Relaxed structures from a DFT study of a free-standing (11-20) film of 6 cation layers cut from α (corundum, R-3c) Al2O3; indexed on a 4.8 × 4.8 × 13.0 Å cell, with 1 × (O added as a peroxide) on each face per 36 Å² cell

They can include metastable forms, forms that only their symmetry keeps from distorting, and reference structures, such as a clean host or a free molecule. Many lattices were held, and may come from another functional. Learned potentials proposed many of the starting structures, and made any amorphous part.

A film (24 Al and 38 O atoms), relaxed in r2SCAN+rVV10:
62
Lattice="5.1177 0 0 0.7097 6.946 0 0 0 28.8" pbc="T T F"
O 2.312 3.693 6.978
O 3.017 4.875 7.584
O 0.937 0.63 7.773
O 4.843 2.781 7.763
Al 1.504 2.55 8.188
Al 4.451 1.156 8.52
Al 4.51 4.338 8.529
Al 1.766 5.949 8.489
O 4.934 6.228 8.941
O 1.192 4.218 9.196
O 2.823 1.777 9.282
O 0.184 1.698 10.037
O 2.467 6.287 10.121
O 3.776 4.146 10.162
Al 1.65 1.057 10.822
Al 1.982 4.502 10.844
Al 4.224 5.925 10.799
Al 3.875 2.439 10.866
O 3.421 0.672 11.548
O 2.086 2.8 11.556
O 0.544 5.238 11.734
O 3.102 5.218 12.297
O 0.878 0.681 12.497
O 4.636 2.81 12.503
Al 4.202 1.031 13.213
Al 1.307 2.446 13.212
Al 4.548 4.518 13.209
Al 1.672 5.932 13.217
O 1.225 4.157 13.926
O 4.993 6.278 13.936
O 2.756 1.744 14.125
O 0.195 1.744 14.675
O 3.786 4.157 14.864
O 2.435 6.277 14.874
Al 1.644 1.042 15.588
Al 3.867 2.458 15.587
Al 1.989 4.502 15.583
Al 4.231 5.917 15.591
O 3.432 0.678 16.297
O 2.073 2.807 16.303
O 0.558 5.216 16.503
O 3.117 5.197 17.066
O 0.864 0.689 17.244
O 4.648 2.816 17.252
Al 4.193 1.05 17.934
Al 1.301 2.431 17.977
Al 4.554 4.509 18.001
Al 1.678 5.932 17.955
O 5.002 6.289 18.638
O 1.193 4.147 18.679
O 2.766 1.791 18.762
O 5.245 1.712 19.518
O 2.468 6.216 19.603
O 3.844 4.206 19.859
Al 3.617 2.333 20.279
Al 1.895 4.485 20.311
Al 4.268 6.095 20.271
Al 1.446 0.938 20.612
O 3.225 0.707 21.037
O 2.013 2.858 21.026
O 0.643 5.559 21.216
O 1.348 6.741 21.822

A film (24 Al and 38 O atoms), relaxed in r2SCAN+rVV10:
62
Lattice="5.1177 0 0 0.7097 6.946 0 0 0 29" pbc="T T F"
O 2.291 3.676 7.021
O 2.996 4.858 7.629
O 0.917 0.613 7.817
O 4.822 2.764 7.807
Al 1.484 2.533 8.232
Al 1.745 5.932 8.533
Al 4.43 1.139 8.565
Al 4.489 4.321 8.573
O 4.914 6.21 8.986
O 1.172 4.2 9.24
O 2.803 1.759 9.326
O 5.283 1.681 10.082
O 3.756 4.127 10.207
O 2.448 6.269 10.165
Al 4.204 5.907 10.844
Al 1.631 1.039 10.866
Al 3.855 2.421 10.912
Al 1.962 4.483 10.889
O 3.402 0.654 11.591
O 2.067 2.781 11.602
O 5.642 5.219 11.778
O 3.083 5.2 12.343
O 0.859 0.662 12.541
O 4.618 2.792 12.55
Al 4.183 1.012 13.256
Al 1.289 2.426 13.26
Al 4.528 4.5 13.257
Al 1.652 5.913 13.261
O 1.205 4.14 13.972
O 4.973 6.26 13.98
O 2.738 1.721 14.168
O 0.175 1.719 14.721
O 3.766 4.141 14.913
O 2.417 6.259 14.923
Al 1.622 1.019 15.639
Al 3.845 2.435 15.63
Al 1.968 4.489 15.629
Al 4.211 5.909 15.636
O 2.047 2.788 16.327
O 3.411 0.664 16.353
O 0.537 5.222 16.547
O 3.102 5.182 17.125
O 0.851 0.657 17.319
O 4.638 2.798 17.281
Al 4.169 1.043 18.009
Al 1.28 2.421 17.993
Al 4.558 4.496 18.026
Al 1.663 5.894 18.028
O 1.207 4.137 18.644
O 4.912 6.281 18.726
O 2.751 1.853 18.778
O 5.186 1.69 19.572
O 2.295 6.084 19.775
O 4.231 4.175 19.998
Al 3.484 2.436 20.319
Al 4.048 6.114 20.343
Al 1.17 4.455 20.425
Al 1.267 0.915 20.71
O 3.03 0.788 21.043
O 1.914 3.017 21.06
O 5.475 5.738 21.442
O 1.126 6.885 21.979
